Relaxed surfaces of GaB6 (C2/m)

Miller indices refer to the conventional cell with roughly a = 8.4 Å, b = 4.9 Å, c = 30.6 Å, beta = 97.3°. A slab's termination, or an adsorbate's site, needn't be the most stable one. Unless it was free, the lattice is the bulk crystal's, which may come from another functional.

A (111) slab (180 B and 30 Ga atoms), relaxed in r2SCAN with the first 76 atoms held:
210
Lattice="4.8791 0 0 1.6053 31.0221 0 0 0 26.3756" pbc="T T F"
Ga 2.017 4.404 10.881
Ga 0.767 2.037 11.108
B 4.47 6.648 11.105
B 2.014 24.374 11.135
Ga 5.718 28.985 11.132
Ga 4.467 26.618 11.36
B 2.025 15.119 11.499
B 4.467 9.742 11.615
B 1.027 10.811 11.67
B 3.027 10.81 11.673
B 3.597 12.505 11.703
B 5.335 12.505 11.702
B 4.459 23.57 11.897
B 0.472 5.366 12.005
B 3.594 5.366 12.009
B 2.021 18.197 12.009
B 1.024 7.08 12.05
B 3.037 7.081 12.051
B 4.471 8.149 12.106
B 3.46 19.266 12.063
B 5.461 19.265 12.066
B 1.152 20.96 12.096
B 2.888 20.961 12.095
B 1.158 13.84 12.409
B 2.896 13.841 12.408
B 3.466 15.536 12.439
B 5.467 15.535 12.441
Ga 4.207 30.832 12.428
B 2.026 16.604 12.495
Ga 3.382 2.552 12.561
B 4.468 11.227 12.612
Ga 3.002 28.493 12.634
B 3.595 22.294 12.804
B 5.327 22.295 12.803
B 3.024 24.004 12.839
B 5.897 23.999 12.835
B 4.461 25.081 12.883
B 2.022 19.682 13.006
B 2.034 10.442 13.37
B 4.473 5.044 13.493
B 1.032 6.12 13.537
B 3.038 6.126 13.541
B 0.46 7.831 13.572
B 3.608 7.83 13.573
Ga 1.053 1.632 13.741
B 4.467 18.897 13.763
Ga 5.552 27.572 13.815
B 2.03 13.521 13.88
B 3.468 14.59 13.934
B 5.469 14.588 13.937
Ga 6.333 30.315 13.947
B 1.16 16.283 13.967
B 2.897 16.284 13.966
B 1.167 9.164 14.281
B 2.904 9.165 14.28
B 0.596 10.858 14.312
B 3.474 10.86 14.31
B 4.464 21.976 14.27
B 3.032 23.045 14.326
B 5.898 23.043 14.324
B 2.034 11.927 14.366
B 3.584 24.758 14.37
B 5.341 24.758 14.367
B 4.476 6.554 14.479
B 3.6 17.619 14.674
B 5.338 17.62 14.673
B 1.029 19.315 14.703
B 3.029 19.313 14.705
B 4.468 20.382 14.76
B 2.031 15.006 14.877
Ga 4.468 3.506 15.016
Ga 3.217 1.14 15.243
B 2.042 5.75 15.241
B 4.465 23.476 15.27
Ga 3.289 28.087 15.268
Ga 2.038 25.721 15.495
B 2.022 12.155 7.108
B 2.017 7.416 7.256
B 2.03 10.59 7.355
B 3.607 11.738 7.431
B 5.317 11.745 7.43
B 4.457 20.71 7.508
Ga 2.279 30.691 7.496
B 1.141 13.377 7.573
B 2.906 13.376 7.574
B 4.464 16.023 7.605
Ga 4.455 4.765 7.678
B 2.021 9.003 7.845
B 4.492 19.146 7.78
B 1.165 20.284 7.831
B 2.871 20.304 7.833
B 0.468 7.914 7.931
B 3.568 7.914 7.93
B 3.584 21.942 7.947
B 5.336 21.939 7.947
Ga 0.562 2.337 8.014
B 1.126 6.182 7.977
B 2.909 6.186 7.968
B 2.022 24.625 8.059
B 3.565 14.742 8.234
B 5.363 14.742 8.235
B 4.466 17.561 8.249
B 1.145 16.459 8.284
B 2.904 16.46 8.283
Ga 1.939 28.215 8.479
Ga 4.523 29.447 8.457
B 2.914 23.294 8.626
B 6.009 23.292 8.623
B 3.576 25.026 8.756
B 5.349 25.026 8.753
B 2.029 26.126 8.814
Ga 2.866 2.927 8.898
B 4.463 11.397 9.224
B 1.148 8.747 9.399
B 2.896 8.743 9.4
Ga 3.865 0.651 9.51
B 2.02 5.945 9.453
B 0.588 7.035 9.468
B 3.451 7.03 9.464
B 2.02 19.874 9.618
B 4.464 14.412 9.727
B 1.03 15.502 9.788
B 3.019 15.503 9.786
B 3.587 17.215 9.781
B 5.339 17.213 9.783
B 3.596 10.089 10.124
B 5.332 10.092 10.121
B 2.021 22.887 10.109
B 1.127 11.791 10.193
B 2.924 11.79 10.195
B 4.464 12.828 10.231
B 3.456 23.974 10.206
B 5.462 23.973 10.203
B 2.898 25.685 10.297
B 6.033 25.685 10.288
Ga 2.827 30.471 10.252
B 2.022 7.496 10.358
B 1.155 18.554 10.515
B 2.888 18.555 10.513
B 3.562 20.254 10.586
B 5.359 20.253 10.587
B 2.019 21.299 10.624
B 4.463 15.925 10.696
B 4.471 14.199 15.679
B 2.037 8.826 15.752
B 3.576 9.871 15.789
B 5.373 9.87 15.79
B 1.167 11.57 15.862
B 2.901 11.571 15.86
B 2.034 22.628 16.017
B 1.158 4.44 16.078
B 2.902 4.44 16.088
B 4.47 17.297 16.145
Ga 2.834 30.676 16.124
B 0.6 6.151 16.17
B 3.473 6.152 16.173
B 1.132 18.334 16.181
B 2.929 18.333 16.183
B 2.035 7.238 16.267
B 3.603 20.032 16.254
B 5.339 20.035 16.252
B 3.595 12.911 16.593
B 5.348 12.909 16.595
B 1.037 14.621 16.59
B 3.026 14.623 16.588
B 4.471 15.713 16.649
B 2.036 10.251 16.758
B 3.468 23.089 16.908
B 5.483 23.094 16.912
B 2.036 24.18 16.923
Ga 5.07 29.473 16.866
B 1.16 21.381 16.976
B 2.908 21.377 16.977
B 4.472 18.728 17.152
Ga 6.069 27.197 17.477
B 2.026 3.999 17.562
B 0.48 5.099 17.62
B 3.586 5.099 17.623
B 1.142 6.831 17.749
B 2.926 6.833 17.752
Ga 4.412 0.677 17.918
Ga 2.117 1.909 17.897
B 4.469 12.564 18.126
B 1.151 13.664 18.093
B 2.911 13.666 18.091
B 3.572 15.383 18.141
B 5.37 15.383 18.142
B 2.033 5.499 18.317
B 0.471 8.182 18.429
B 3.599 8.186 18.429
B 3.588 22.211 18.445
B 5.367 22.21 18.445
B 2.93 23.943 18.399
B 6.026 23.939 18.407
Ga 3.494 27.788 18.362
B 1.184 9.82 18.543
B 2.89 9.841 18.545
B 2.034 21.121 18.53
B 4.442 10.979 18.595
Ga 4.479 25.36 18.697
B 4.471 14.102 18.77
B 1.15 16.749 18.801
B 2.915 16.747 18.802
B 4.478 9.414 18.867
B 3.618 18.38 18.946
B 5.328 18.387 18.944
Ga 3.382 30.456 18.88
B 2.026 19.534 19.02
B 2.039 22.708 19.12
B 2.033 17.97 19.268

A (11-2) slab (180 B and 30 Ga atoms), relaxed in r2SCAN with the first 85 atoms held:
210
Lattice="4.8791 0 0 -0.8015 30.9267 0 0 0 27.79" pbc="T T F"
Ga 1.075 4.22 11.397
B 2.064 10.37 11.432
B 2.065 20.373 11.461
B 1.062 25.74 11.638
B 3.075 25.742 11.639
Ga 2.082 28.662 11.636
B 4.506 12.978 11.67
Ga 4.49 6.448 11.812
B 0.63 9.37 11.811
B 3.496 9.368 11.81
B 2.066 22.132 11.779
B -0.372 14.738 11.987
B -0.371 24.74 12.016
Ga 0.617 30.89 12.052
B 2.069 17.347 12.229
B -0.371 26.516 12.331
B 1.067 13.737 12.364
B 3.068 13.737 12.367
Ga 4.75 2.16 12.524
B 1.187 7.782 12.46
B 2.944 7.781 12.457
B 2.069 19.107 12.546
B -0.368 21.717 12.787
B 1.201 10.666 12.904
B 2.933 10.667 12.903
B 0.631 18.107 12.925
B 3.509 18.107 12.922
Ga 3.239 4.371 12.97
B 0.497 12.172 13.016
B 3.64 12.172 13.018
B -0.368 23.478 13.105
B 2.074 26.085 13.351
B 0.499 15.035 13.463
B 3.641 15.035 13.464
B 1.072 22.477 13.48
B 3.073 22.476 13.483
Ga 3.167 30.521 13.502
B 0.631 9.092 13.558
B 3.504 9.086 13.557
B 1.202 16.542 13.576
B 2.94 16.542 13.574
B 2.076 27.865 13.648
B 2.067 8.082 13.948
B 1.203 19.405 14.023
B 2.941 19.405 14.021
B 0.639 26.861 14.04
B 3.512 26.855 14.038
Ga 0.976 5.426 14.094
B 1.07 13.471 14.114
B 3.071 13.47 14.116
B 0.502 20.912 14.133
B 3.644 20.912 14.134
B 2.069 9.861 14.246
B 4.511 12.469 14.492
Ga 1.706 0.649 14.627
B 0.503 23.775 14.579
B 3.646 23.774 14.581
B 0.634 17.84 14.675
B 3.512 17.84 14.672
B 1.21 25.28 14.694
B 2.942 25.281 14.693
B -0.368 14.229 14.81
Ga 0.195 2.86 15.073
B 2.074 16.839 15.051
B 1.199 28.166 15.14
B 2.956 28.165 15.137
B 1.075 22.21 15.23
B 3.076 22.21 15.233
B 4.514 9.43 15.266
B 2.074 18.599 15.368
Ga 3.526 5.056 15.545
B 4.514 11.207 15.581
B -0.364 21.209 15.609
B 2.077 13.815 15.818
B 0.647 26.578 15.787
B 3.513 26.577 15.786
Ga -0.347 29.499 15.784
B -0.363 22.969 15.927
Ga 2.061 7.285 15.961
B 1.068 10.205 15.958
B 3.081 10.207 15.959
B 2.078 15.574 16.136
Ga 3.869 0.8 16.2
B 2.079 25.577 16.164
B -0.36 18.184 16.377
B 4.478 7.565 7.175
B 4.484 9.152 7.344
B 2.059 12.113 7.645
B 1.144 8.38 7.682
B 2.948 8.377 7.69
B 2.062 13.673 7.897
B 0.535 12.852 8.182
B 3.586 12.85 8.182
B -0.374 16.509 8.227
B 0.502 6.849 8.432
Ga 2.009 5.398 8.541
B 3.589 6.835 8.45
B -0.374 18.071 8.469
Ga 0.738 3.244 8.71
B 3.622 9.75 8.697
B 0.482 9.753 8.696
B 1.169 11.27 8.843
B 2.945 11.27 8.845
B 1.15 17.246 8.754
B 2.981 17.246 8.754
B 2.067 20.901 8.788
B 2.068 22.463 8.995
B 1.189 14.16 9.276
B 2.937 14.161 9.275
B 0.543 21.637 9.309
B 3.591 21.636 9.31
B 0.512 15.671 9.427
B 3.618 15.671 9.427
B -0.373 25.444 9.416
B 1.053 8.224 9.464
B 3.049 8.217 9.474
B -0.371 27.095 9.514
Ga -0.739 29.152 9.454
B 0.5 18.555 9.847
B 3.632 18.555 9.847
B 4.5 7.227 9.877
B 1.18 26.098 9.887
B 2.958 26.078 9.891
Ga 3.445 3.824 9.962
B 0.618 12.594 9.964
B 3.505 12.593 9.963
B 1.18 20.064 9.986
B 2.953 20.064 9.987
B 4.495 8.995 10.095
Ga 1.915 1.649 10.226
B 2.061 11.604 10.319
B 1.196 22.958 10.379
B 2.941 22.955 10.381
B 1.067 16.989 10.534
B 3.065 16.988 10.534
B 0.514 24.482 10.512
B 3.623 24.475 10.515
B 2.063 13.353 10.638
Ga 3.904 0.166 10.692
B -0.374 15.997 10.897
B 0.521 27.335 11.034
B 3.635 27.318 11.03
B 2.062 8.586 11.125
B 0.628 21.386 11.092
B 3.505 21.385 11.093
B -0.373 17.747 11.21
Ga 2.42 2.993 16.475
B 0.638 14.562 16.503
B 3.516 14.563 16.503
B 2.086 27.36 16.475
B 0.499 8.612 16.584
B 3.625 8.602 16.574
B -0.358 19.944 16.694
B 2.091 22.594 16.958
B 0.516 11.47 17.072
B 3.627 11.474 17.068
B 1.081 18.953 17.057
B 3.082 18.953 17.058
B 1.203 12.99 17.213
B 2.948 12.993 17.211
B 2.095 24.343 17.277
Ga 0.924 5.527 17.446
Ga 1.431 0.24 17.496
B -0.323 26.959 17.515
B 1.192 15.88 17.61
B 2.964 15.881 17.61
B 0.652 23.354 17.636
B 3.539 23.353 17.63
B 1.176 9.855 17.709
B 2.955 9.862 17.701
B 0.514 17.388 17.747
B 3.646 17.388 17.747
B -0.311 28.727 17.76
Ga 0.386 2.56 18.056
B 4.489 8.847 18.11
B 1.132 27.731 18.142
B 4.505 10.51 18.154
B 0.532 20.274 18.164
B 3.639 20.273 18.165
B 3.118 27.742 18.15
B 0.552 14.309 18.286
B 3.602 14.309 18.285
B 1.218 21.784 18.319
B 2.966 21.785 18.318
Ga 3.505 4.807 18.4
B 2.077 13.483 18.595
B 2.077 15.045 18.81
B 1.167 18.698 18.837
B 2.998 18.699 18.838
B 1.217 24.675 18.752
B 2.992 24.681 18.751
B 0.554 26.195 18.904
B 3.688 26.201 18.908
B -0.358 17.873 19.124
Ga 2.994 2.144 19.241
B 0.595 29.108 19.202
B 3.679 29.102 19.219
Ga 2.26 30.596 19.316
Ga 4.424 7.211 19.418
B -0.355 19.436 19.365
B 0.573 23.096 19.416
B 3.623 23.094 19.411
B 2.096 22.273 19.698
B 1.238 27.556 19.925
B 3.035 27.562 19.932
Ga 1.43 4.014 19.969
Ga 1.964 6.501 19.995
B 2.102 23.832 19.951
B -0.302 26.788 20.266
B -0.289 28.364 20.476

A (11-2) slab (300 B and 50 Ga atoms), relaxed in r2SCAN with the first 85 atoms held:
350
Lattice="4.8791 0 0 -0.8015 30.9267 0 0 0 36.0863" pbc="T T F"
Ga 3.526 5.056 15.545
B 4.514 11.207 15.581
B -0.364 21.209 15.609
B 2.077 13.815 15.818
B 0.647 26.578 15.787
B 3.513 26.577 15.786
Ga -0.347 29.499 15.784
B -0.363 22.969 15.927
Ga 2.061 7.285 15.961
B 1.068 10.205 15.958
B 3.081 10.207 15.959
B 2.078 15.574 16.136
Ga 3.869 0.8 16.2
B 2.079 25.577 16.164
B -0.36 18.184 16.377
B 0.64 14.573 16.515
B 3.518 14.574 16.512
B 2.08 27.353 16.479
B 0.515 8.617 16.605
B 3.638 8.619 16.608
Ga 2.321 2.996 16.672
B -0.359 19.944 16.694
B 2.082 22.554 16.935
Ga 0.81 5.208 17.118
B 0.504 11.503 17.051
B 3.652 11.503 17.052
B 1.081 18.944 17.07
B 3.082 18.943 17.073
B 1.211 13.008 17.166
B 2.947 13.009 17.165
B 2.083 24.314 17.253
B -0.355 26.922 17.499
B 1.212 15.871 17.612
B 2.95 15.872 17.611
B 0.644 23.313 17.631
B 3.523 23.313 17.629
Ga 1.54 0.431 17.651
B 1.076 9.922 17.705
B 3.082 9.929 17.707
B 0.511 17.379 17.722
B 3.652 17.378 17.724
B -0.352 28.701 17.797
B 4.517 8.919 18.097
Ga 3.426 6.263 18.243
B 0.512 20.242 18.169
B 3.654 20.241 18.171
B 1.083 27.691 18.187
B 3.089 27.698 18.188
B 0.642 14.307 18.265
B 3.521 14.307 18.262
B 1.215 21.748 18.282
B 2.953 21.749 18.281
B 4.519 10.698 18.394
B 2.082 13.306 18.64
B 1.217 24.611 18.729
B 2.954 24.612 18.727
Ga 4.156 1.485 18.775
B 1.083 18.677 18.82
B 3.084 18.676 18.823
B 0.513 26.117 18.841
B 3.661 26.117 18.842
B 2.083 15.066 18.958
Ga 2.645 3.697 19.221
B -0.355 17.676 19.199
B 0.527 29.002 19.285
B 3.65 29.003 19.288
B 2.085 10.267 19.414
B 0.647 23.046 19.381
B 3.525 23.047 19.378
B -0.354 19.436 19.516
Ga 1.097 5.893 19.693
B 2.086 12.043 19.729
B 2.087 22.046 19.758
B 1.084 27.413 19.934
B 3.097 27.415 19.935
Ga 2.104 30.336 19.933
B -0.351 14.651 19.966
Ga 4.511 8.121 20.109
B 0.652 11.044 20.107
B 3.518 11.042 20.107
B 2.088 23.806 20.075
Ga 1.441 1.637 20.348
B -0.351 16.411 20.284
B -0.35 26.413 20.313
B 2.091 19.021 20.525
B 4.484 7.448 7.25
B 4.491 9.041 7.391
B 2.064 12.045 7.648
B 1.156 8.275 7.746
B 2.952 8.276 7.753
B 2.066 13.607 7.881
B 0.542 12.788 8.174
B 3.588 12.787 8.173
B -0.369 16.498 8.21
B -0.368 18.061 8.443
B 0.515 6.758 8.522
B 3.6 6.751 8.533
Ga 1.997 5.279 8.646
B 0.489 9.671 8.727
B 3.626 9.673 8.729
B 1.152 17.235 8.727
B 2.99 17.235 8.728
Ga 0.834 3.047 8.762
B 2.073 20.945 8.777
B 1.173 11.201 8.85
B 2.951 11.203 8.851
B 2.074 22.508 8.988
B 1.192 14.122 9.253
B 2.943 14.122 9.253
B 0.551 21.678 9.293
B 3.595 21.677 9.293
Ga 3.946 29.158 9.307
Ga 4.532 0.757 9.444
B 0.519 15.645 9.402
B 3.62 15.645 9.402
B 1.06 8.147 9.528
B 3.057 8.14 9.537
B -0.371 25.528 9.481
B -0.372 27.179 9.583
B 0.508 18.563 9.818
B 3.636 18.562 9.818
B 4.509 7.153 9.963
B 0.625 12.547 9.953
B 3.506 12.546 9.952
B 1.184 20.084 9.963
B 2.961 20.084 9.963
B 2.956 26.147 9.968
B 1.184 26.177 9.957
Ga 3.529 3.823 10.11
B 4.501 8.931 10.14
B 2.064 11.553 10.322
Ga 2.221 1.524 10.429
B 1.198 23.009 10.372
B 2.95 23.005 10.374
B 1.071 16.98 10.505
B 3.072 16.98 10.506
B 0.52 24.541 10.546
B 2.067 13.312 10.619
B 3.624 24.534 10.551
B -0.368 15.984 10.872
B 0.636 21.417 11.071
B 3.511 21.415 11.071
B 0.506 27.399 11.113
B 3.625 27.383 11.105
B 2.072 8.525 11.175
B -0.367 17.741 11.179
Ga 1.122 4.041 11.387
B 2.07 10.315 11.442
B 2.073 20.411 11.437
B 4.511 12.944 11.645
Ga 0.132 30.535 11.621
B 2.074 22.172 11.746
B 1.059 25.798 11.711
B 3.077 25.788 11.718
B 0.639 9.321 11.836
B 3.501 9.327 11.833
Ga 2.079 28.744 11.785
Ga 4.482 6.39 11.921
B -0.367 14.713 11.956
B -0.366 24.773 12.046
B 2.074 17.347 12.196
B 1.073 13.71 12.331
B 3.073 13.711 12.332
B -0.369 26.544 12.413
Ga 3.378 0.309 12.474
B 1.204 7.748 12.545
B 2.957 7.756 12.533
B 2.074 19.121 12.517
B -0.364 21.729 12.769
Ga 0.283 2.113 12.912
Ga 3.346 4.205 12.921
B 1.207 10.647 12.908
B 2.941 10.65 12.906
B 0.638 18.105 12.889
B 3.512 18.105 12.887
B 0.501 12.155 13.008
B 3.646 12.157 13.007
B -0.363 23.485 13.104
B 0.505 15.025 13.433
B 3.643 15.025 13.434
B 2.081 26.091 13.38
B 1.074 22.483 13.464
B 3.079 22.483 13.465
B 0.642 9.09 13.591
B 3.514 9.086 13.587
B 1.207 16.537 13.552
B 2.943 16.538 13.551
B 2.091 27.87 13.683
Ga 1.108 5.529 13.955
B 2.082 8.101 13.996
B 1.206 19.406 13.999
B 2.946 19.406 13.999
B 1.076 13.462 14.093
B 3.072 13.462 14.095
B 0.505 20.915 14.123
B 3.647 20.915 14.123
B 0.656 26.866 14.056
B 3.51 26.863 14.059
B 2.077 9.873 14.263
B 4.513 12.464 14.481
Ga 1.723 0.563 14.597
B 0.635 17.837 14.648
B 3.517 17.838 14.647
B 0.506 23.777 14.58
B 3.649 23.776 14.581
B 1.215 25.28 14.704
B 2.944 25.279 14.706
B -0.365 14.224 14.787
B 2.076 16.835 15.033
B 1.077 22.21 15.222
B 3.076 22.21 15.223
B 1.215 28.175 15.153
B 2.966 28.18 15.164
B 4.516 9.429 15.269
B 2.077 18.596 15.346
Ga 0.129 2.947 15.354
Ga -0.069 3.807 20.588
B -0.347 28.189 20.623
B 2.958 9.445 20.736
B 1.204 9.454 20.729
B 1.087 15.408 20.671
B 3.086 15.409 20.668
B 2.089 20.782 20.854
B -0.348 23.391 21.103
B 1.219 12.34 21.19
B 2.948 12.339 21.19
B 0.65 19.779 21.237
B 3.529 19.779 21.238
B 0.513 13.843 21.313
B 3.656 13.843 21.311
Ga 3.217 6.094 21.415
B -0.346 25.152 21.409
B 2.101 27.745 21.631
B 0.652 10.763 21.837
B 3.509 10.753 21.839
B 0.515 16.704 21.769
B 3.657 16.703 21.767
B 1.095 24.151 21.795
B 3.092 24.153 21.798
Ga 3.964 1.426 21.884
B 1.219 18.211 21.884
B 2.957 18.212 21.885
B 2.101 29.519 21.899
B 2.073 9.748 22.202
B 1.222 21.077 22.336
B 2.958 21.078 22.336
B 0.668 28.523 22.308
B 3.538 28.524 22.306
B 1.082 15.136 22.428
B 3.087 15.137 22.425
Ga 0.882 7.043 22.543
B 2.08 11.527 22.519
B 0.523 22.589 22.455
B 3.662 22.589 22.456
B -0.358 14.135 22.788
B 0.525 25.454 22.882
B 3.671 25.455 22.884
B 0.652 19.511 22.997
B 3.526 19.51 22.997
B 1.236 26.957 22.984
B 2.968 26.96 22.983
Ga 1.775 2.432 23.058
Ga 4.597 4.433 23.133
B -0.356 15.891 23.121
B 2.088 18.495 23.368
B 1.231 29.844 23.367
B 2.972 29.851 23.364
B 4.514 11.076 23.487
B 1.095 23.9 23.557
B 3.096 23.902 23.56
B 2.09 20.267 23.69
Ga 0.501 0.253 23.85
B 4.512 12.85 23.846
B -0.345 22.898 23.933
Ga 2.09 5.015 24.118
Ga 2.027 8.914 24.145
B 2.08 15.443 24.144
B 0.678 28.273 24.058
B 3.535 28.275 24.06
B 1.055 11.829 24.188
B 3.081 11.826 24.176
B -0.342 24.666 24.246
B 2.104 27.285 24.449
B 2.083 17.205 24.45
Ga 3.787 7.099 24.585
B -0.349 19.873 24.708
B 2.104 29.072 24.721
B 0.507 10.226 24.792
B 3.639 10.218 24.781
B 0.644 16.202 24.818
B 3.518 16.199 24.818
B -0.347 21.629 25.018
Ga 3.419 2.984 25.224
B 0.516 13.083 25.342
B 3.623 13.08 25.337
B 2.101 24.295 25.272
B 1.091 20.632 25.382
B 3.092 20.634 25.383
B 1.2 14.61 25.519
B 2.951 14.609 25.517
B 2.104 26.051 25.568
B -0.332 28.67 25.742
Ga 0.987 1.832 25.831
Ga 1.193 7.015 25.923
B 1.177 11.448 25.936
B 2.952 11.447 25.926
B 1.196 17.531 25.924
B 2.972 17.531 25.925
B 0.662 25.062 25.938
B 3.542 25.06 25.938
B -0.337 30.434 25.924
B 0.525 19.052 26.069
B 3.653 19.051 26.069
Ga 0.541 4.434 26.253
B 4.489 10.419 26.321
B 4.503 12.086 26.399
B 1.108 29.461 26.356
B 3.105 29.467 26.357
B 0.543 21.966 26.488
B 3.645 21.965 26.488
B 0.558 15.942 26.596
B 3.603 15.939 26.596
B 1.224 23.487 26.638
B 2.975 23.488 26.638
B 2.079 15.11 26.901
B 1.215 26.408 27.036
B 2.994 26.409 27.039
B 2.082 16.673 27.112
B 1.173 20.375 27.16
B 3.01 20.377 27.161
B 0.544 27.937 27.156
B 3.676 27.94 27.158
B -0.349 19.55 27.445
B 0.567 30.864 27.361
B 3.641 30.855 27.378
Ga 3.002 1.44 27.508
Ga 3.598 6.068 27.496
Ga 4.487 8.729 27.586
B -0.347 21.113 27.679
B 0.579 24.823 27.718
B 3.625 24.822 27.718
B 2.101 24.003 28.011
Ga 2.481 3.715 28.129
B 1.215 29.333 28.142
B 3.017 29.331 28.147
B 2.103 25.566 28.24
Ga 1.989 8.012 28.323
B -0.321 28.577 28.501
B -0.32 30.157 28.656
Ga 1.038 5.629 28.796

A (11-3) slab (180 B and 30 Ga atoms), relaxed in r2SCAN with the first 70 atoms held:
210
Lattice="4.8791 0 0 1.6489 32.0331 0 0 0 25.7864" pbc="T T F"
Ga 5.596 30.47 10.975
B 2.055 12.838 11.43
B 4.497 17.243 11.418
B 2.06 21.648 11.406
B 4.503 26.053 11.399
B 4.492 8.419 11.45
B 4.493 10.221 11.532
B 2.056 14.624 11.516
B 4.498 19.029 11.504
B 2.061 23.435 11.492
B 4.505 27.855 11.464
B 1.046 9.277 12.036
B 3.059 9.279 12.036
B 3.496 13.68 12.019
B 5.497 13.68 12.022
B 1.059 18.086 12.007
B 3.06 18.086 12.01
B 3.501 22.491 11.995
B 5.501 22.491 11.998
B 3.067 26.911 11.981
B 5.94 26.904 11.981
Ga 3.333 31.661 11.953
Ga 0.173 1.879 12.109
Ga 3.504 4.118 12.293
Ga 2.039 6.381 12.416
B 1.193 21.024 12.845
B 2.931 21.024 12.844
B 3.639 25.428 12.835
B 5.37 25.428 12.834
B 0.493 7.786 12.883
B 3.616 7.788 12.886
B 1.189 12.213 12.87
B 2.926 12.213 12.869
B 1.19 15.11 12.942
B 2.928 15.11 12.941
B 3.631 16.618 12.858
B 5.368 16.619 12.856
B 3.632 19.515 12.93
B 5.37 19.515 12.929
B 2.932 23.921 12.916
B 6.075 23.92 12.917
B 3.628 28.347 12.904
B 5.384 28.346 12.901
B 3.63 10.705 12.953
B 5.361 10.706 12.952
Ga 2.082 29.752 13.37
Ga 5.496 32.016 13.494
Ga 2.299 2.221 13.677
Ga 0.789 4.472 13.833
B 1.054 9.223 13.805
B 3.06 9.229 13.805
B 3.499 13.643 13.789
B 5.499 13.643 13.792
B 1.061 18.048 13.776
B 3.062 18.048 13.779
B 3.503 22.453 13.764
B 5.504 22.453 13.767
B 3.075 26.857 13.75
B 5.941 26.855 13.75
B 4.495 8.278 14.323
B 2.06 12.699 14.294
B 4.502 17.104 14.282
B 2.065 21.51 14.27
B 4.508 25.912 14.255
B 4.508 27.714 14.336
B 4.498 10.081 14.387
B 2.061 14.485 14.381
B 4.503 18.891 14.368
B 2.066 23.296 14.357
Ga 3.404 5.663 14.812
Ga 1.64 28.838 7.233
Ga 4.16 30.165 7.282
B 4.501 20.365 7.542
B 4.502 21.942 7.545
B 2.055 26.721 7.541
B 2.071 6.928 7.609
B 2.068 8.521 7.615
B 4.504 11.471 7.551
B 4.502 13.05 7.601
B 2.06 15.913 7.56
B 2.06 17.494 7.598
B 2.065 25.055 7.627
B 0.529 7.8 8.045
B 3.612 7.799 8.043
B 1.148 12.272 7.99
B 2.977 12.272 7.988
B 3.583 16.712 7.986
B 5.416 16.712 7.986
B 1.145 21.161 7.959
B 2.978 21.161 7.958
B 3.622 25.732 8.023
B 5.393 25.719 8.033
Ga 0.962 2.834 8.145
Ga 2.236 0.621 8.271
B 3.617 10.79 8.849
B 3.613 19.68 8.836
B 5.387 19.681 8.836
B 3.625 22.627 8.843
B 5.378 22.627 8.845
B 2.951 24.171 8.8
B 6.058 24.17 8.803
Ga 4.515 4.859 8.936
B 2.972 6.352 8.942
B 1.198 9.267 8.893
B 2.939 9.264 8.894
B 5.391 10.791 8.853
B 3.626 13.714 8.904
B 5.374 13.714 8.905
B 1.173 15.233 8.856
B 2.947 15.233 8.857
B 1.186 18.159 8.899
B 2.935 18.159 8.899
B 1.182 6.37 8.96
B 2.96 27.058 9.037
B 6.078 27.066 9.029
Ga 4.52 28.494 9.434
Ga 2.851 30.461 9.546
Ga 4.678 0.749 9.605
Ga 3.168 2.825 9.803
B 0.629 7.833 9.842
B 3.519 7.829 9.84
B 1.064 12.246 9.79
B 3.058 12.245 9.786
B 3.499 16.685 9.784
B 5.499 16.685 9.783
B 3.063 21.141 9.756
B 5.938 21.14 9.757
B 3.492 25.544 9.809
B 5.517 25.55 9.813
B 4.5 11.308 10.271
B 2.059 15.744 10.274
B 4.5 20.184 10.259
B 4.501 21.979 10.325
B 2.065 24.576 10.266
B 2.081 6.892 10.354
B 2.071 8.678 10.369
B 4.499 13.085 10.36
B 2.059 17.524 10.356
B 2.068 26.375 10.413
Ga 1.102 4.166 10.979
Ga 3.019 31.967 14.807
B 2.053 9.759 15.373
B 2.062 18.609 15.431
B 4.501 23.048 15.427
B 2.05 27.455 15.417
B 2.04 29.241 15.433
B 2.056 11.558 15.52
B 4.5 14.154 15.462
B 4.5 15.95 15.528
B 2.062 20.39 15.513
B 4.501 24.825 15.515
B 3.493 28.301 15.945
B 5.481 28.304 15.947
Ga 4.184 1.275 15.983
B 0.629 10.59 15.977
B 3.484 10.584 15.973
B 1.058 14.993 16.03
B 3.063 14.993 16.029
B 3.501 19.448 16.004
B 5.501 19.449 16.003
B 3.057 23.887 15.997
B 5.942 23.888 16
Ga 2.673 3.351 16.181
Ga 1.27 5.673 16.241
Ga 4.48 7.64 16.352
B 1.161 9.075 16.75
B 2.922 9.068 16.757
B 2.939 29.763 16.826
B 6.028 29.781 16.844
B 3.622 13.506 16.942
B 5.375 13.507 16.943
B 1.187 17.974 16.887
B 2.936 17.974 16.887
B 1.174 20.9 16.93
B 2.948 20.9 16.93
B 3.626 22.419 16.882
B 5.374 22.419 16.883
B 3.609 25.343 16.933
B 5.383 25.343 16.937
B 2.923 26.866 16.893
B 6.062 26.87 16.893
Ga 4.485 31.275 16.851
B 1.17 11.962 16.986
B 2.943 11.964 16.983
B 3.613 16.453 16.95
B 5.387 16.453 16.951
Ga 0.236 3.479 17.516
Ga 1.51 1.266 17.641
B 3.593 28.334 17.742
B 5.388 28.334 17.743
B 3.607 10.414 17.754
B 5.379 10.401 17.763
B 1.143 14.972 17.828
B 2.976 14.972 17.827
B 3.584 19.421 17.801
B 5.417 19.421 17.8
B 2.973 23.861 17.796
B 6.023 23.862 17.798
B 2.066 9.412 18.245
B 2.056 11.078 18.159
B 4.499 14.191 18.241
B 4.499 15.769 18.245
B 2.061 18.639 18.188
B 2.061 20.22 18.226
B 4.499 23.084 18.185
B 4.497 24.663 18.235
B 2.053 27.612 18.171
B 2.05 29.206 18.177
Ga 4.84 5.969 18.504
Ga 2.481 7.295 18.553
